Relaxed structures from a DFT study of one Pt atom on free-standing monolayer 1T-PtS2 with two S vacancies, one in each face and as close as they can be

They can include metastable forms and reference structures, such as a clean host or a free molecule. Learned potentials proposed many of the starting structures, and made any amorphous part.

A slab (Pt17S30), relaxed in r2SCAN+rVV10:
47
Lattice="14.0943 0 0 -7.0471 12.206 0 0 0 16" pbc="T T F"
S 0.852 2.471 6.636
S 11.448 2.508 6.641
S 4.431 2.561 6.622
S -0.886 5.583 6.598
S 2.644 5.592 6.632
S 9.683 5.593 6.641
S -2.657 8.65 6.598
S 0.892 8.654 6.601
S 7.894 8.663 6.641
S -4.483 11.711 6.636
S -0.885 11.703 6.632
S 7.933 2.543 6.655
S 6.167 5.602 6.656
S 4.443 8.703 6.661
S 2.71 11.705 6.661
Pt 0.867 4.551 7.849
Pt -0.882 7.631 7.838
Pt -2.674 10.685 7.849
Pt 2.642 1.528 7.852
Pt 6.16 1.523 7.893
Pt 9.705 1.521 7.914
Pt 13.193 1.492 7.912
Pt 4.397 4.577 7.893
Pt 7.928 4.579 7.898
Pt 11.456 4.565 7.869
Pt 2.656 7.646 7.861
Pt 6.168 7.648 7.914
Pt 9.68 7.642 7.869
Pt 0.901 10.686 7.861
Pt 7.887 10.683 7.912
Pt 4.46 10.714 7.957
S 4.373 0.499 9.119
S 7.929 0.499 9.136
S -0.876 3.545 9.088
S 2.616 3.541 9.119
S 6.161 3.559 9.142
S 9.699 3.565 9.144
S -2.634 6.619 9.101
S 0.871 6.61 9.092
S 4.395 6.621 9.136
S 7.935 6.62 9.144
S 2.615 9.649 9.124
S -4.416 9.678 9.088
S -0.889 9.658 9.092
S 11.489 0.507 9.164
S 6.182 9.699 9.164
Pt 0.906 0.526 9.402

A slab (Pt17S30), relaxed in r2SCAN+rVV10:
47
Lattice="14.0943 0 0 -7.0471 12.206 0 0 0 16" pbc="T T F"
S 1.339 2.707 6.423
Pt -0.888 2.36 6.518
S 10.99 2.67 6.512
S -0.898 5.642 6.707
S 4.511 2.536 6.922
S 9.598 5.63 6.914
S 2.752 5.665 6.855
S -2.687 8.639 6.899
S 0.9 8.656 6.885
S -4.566 11.654 6.949
S 7.858 2.494 6.991
S 6.185 5.6 6.974
S 7.909 8.648 7.046
S 4.466 8.681 7.012
S 2.72 11.646 6.967
S -0.908 11.69 6.977
Pt 0.957 4.588 7.899
Pt 2.541 1.497 8.043
Pt 11.396 4.556 7.961
Pt 9.727 1.5 8.14
Pt -0.886 7.617 8.083
Pt 4.408 4.554 8.174
Pt 7.913 4.551 8.209
Pt 2.659 7.631 8.163
Pt 9.692 7.597 8.209
Pt -2.721 10.663 8.162
Pt 0.888 10.658 8.179
Pt 6.141 1.481 8.271
Pt 6.177 7.631 8.278
Pt 4.436 10.673 8.327
Pt 7.857 10.663 8.316
Pt -0.29 0.756 8.619
S -0.794 3.195 8.656
S 11.652 0.505 9.332
S 2.567 3.532 9.277
S 9.748 3.54 9.349
S -2.579 6.517 9.334
S 0.843 6.532 9.297
S 4.234 0.487 9.417
S 4.382 6.584 9.449
S -0.909 9.634 9.391
S 2.608 9.63 9.436
S -4.438 9.653 9.416
S 7.982 0.46 9.479
S 6.145 3.538 9.475
S 7.947 6.57 9.491
S 6.163 9.655 9.577

A slab (Pt17S30), relaxed in r2SCAN+rVV10:
47
Lattice="14.0943 0 0 -7.0471 12.206 0 0 0 16" pbc="T T F"
S -4.461 11.722 6.312
S -2.64 8.607 6.383
S 0.902 8.642 6.425
S -0.864 11.698 6.425
S 0.775 2.435 6.54
S 8.005 2.523 6.54
S 4.422 2.562 6.466
S -0.875 5.53 6.5
S 2.652 5.544 6.458
S 9.732 5.507 6.511
S 6.191 5.594 6.515
S 4.48 8.748 6.497
S 7.912 8.671 6.462
S 2.714 11.714 6.55
S 11.557 2.377 6.639
Pt 13.416 0.882 7.299
Pt 2.597 1.484 7.585
Pt -2.685 10.675 7.587
Pt -6.216 10.794 7.574
Pt 6.154 1.511 7.706
Pt 4.406 4.554 7.74
Pt -4.398 7.621 7.67
Pt -0.873 7.616 7.666
Pt 2.677 7.634 7.664
Pt 6.204 7.677 7.748
Pt 0.894 10.672 7.694
Pt -2.59 4.521 7.817
Pt 0.871 4.523 7.754
Pt 7.951 4.56 7.775
Pt 4.489 10.75 7.822
Pt 9.712 1.483 7.866
S -4.464 9.72 8.797
S 4.335 0.47 8.864
S -2.646 6.637 8.929
S 0.915 6.639 8.922
S -0.923 9.656 8.887
S 7.871 0.476 8.986
S 2.628 3.464 8.954
S 6.165 3.536 8.993
S 4.418 6.624 8.951
S 7.958 6.626 8.979
S 2.59 9.606 8.967
S 6.26 9.774 8.956
S 9.712 3.547 9.068
S 11.216 0.315 9.324
S -0.822 3.891 9.294
Pt 12.892 1.744 9.688

A slab (Pt17S30), relaxed in r2SCAN+rVV10:
47
Lattice="14.0943 0 0 -7.0471 12.206 0 0 0 16" pbc="T T F"
S 1.397 2.691 6.428
S 11.013 2.702 6.438
Pt -0.843 2.425 6.557
S -0.881 5.685 6.644
S 4.586 2.576 6.841
S 2.766 5.647 6.804
S 9.595 5.674 6.833
S 7.914 2.505 6.913
S 6.203 5.612 6.911
S 0.893 8.649 6.862
S -2.688 8.67 6.873
S 2.691 11.592 6.936
S -0.9 11.693 6.92
S 4.433 8.649 7.002
S 7.886 8.665 7.002
S -4.549 11.647 6.995
Pt 13.155 0.105 7.559
Pt 0.963 4.598 7.868
Pt 11.407 4.609 7.888
Pt 2.685 1.511 8.025
Pt 9.743 1.491 8.06
Pt 4.44 4.563 8.117
Pt 7.937 4.566 8.137
Pt -0.892 7.626 8.052
Pt 2.64 7.596 8.135
Pt 6.182 1.501 8.192
Pt 6.172 7.619 8.235
Pt 9.673 7.642 8.161
Pt 0.872 10.646 8.154
Pt -2.686 10.667 8.159
Pt 4.349 10.579 8.346
Pt 7.864 10.65 8.356
S -0.85 3.321 8.65
S 11.659 0.51 9.166
S 2.608 3.55 9.239
S 9.777 3.549 9.265
S -2.606 6.543 9.282
S 0.825 6.521 9.27
S 4.326 0.506 9.393
S 8.003 0.474 9.413
S 6.186 3.548 9.415
S 4.382 6.567 9.416
S 7.953 6.574 9.435
S -0.905 9.621 9.379
S -4.36 9.629 9.465
S 2.514 9.55 9.473
S 6.141 9.609 9.572

A slab (Pt17S30), relaxed in r2SCAN+rVV10:
47
Lattice="14.0943 0 0 -7.0471 12.206 0 0 0 16" pbc="T T F"
S -4.347 11.69 6.427
S 4.565 2.597 6.527
S 7.933 8.589 6.535
S 2.633 5.51 6.588
S 6.212 5.593 6.622
S -2.624 8.604 6.566
S 0.879 8.621 6.586
S 4.444 8.711 6.608
S -0.833 11.693 6.585
S 8.032 2.544 6.731
S -0.918 5.512 6.736
S 9.728 5.527 6.72
S 0.774 2.362 6.835
S 2.666 11.721 6.762
S 11.641 2.395 7.352
Pt -6.111 10.719 7.642
Pt 2.756 1.521 7.654
Pt 4.436 4.566 7.846
Pt -4.41 7.649 7.839
Pt 2.654 7.601 7.809
Pt 6.197 7.658 7.841
Pt -2.64 10.669 7.765
Pt 6.194 1.51 7.866
Pt 0.882 4.512 7.942
Pt 7.933 4.584 7.949
Pt -0.878 7.614 7.864
Pt 0.874 10.641 7.883
Pt 4.394 10.635 7.975
Pt 9.629 1.464 8.134
Pt -2.65 4.63 8.113
Pt 0.378 0.866 8.443
S 4.385 0.484 8.998
S -4.402 9.708 8.999
S 6.28 9.763 9.004
S 2.707 3.463 9.064
S 6.155 3.549 9.139
S 0.918 6.603 9.088
S 4.416 6.625 9.081
S 7.928 6.662 9.128
S -0.917 9.639 9.09
S 7.818 0.426 9.197
S -2.667 6.733 9.168
S 2.521 9.521 9.16
Pt 12.413 1.941 9.445
S 9.609 3.604 9.358
S 11.064 0.134 9.573
S -0.802 4.018 9.564
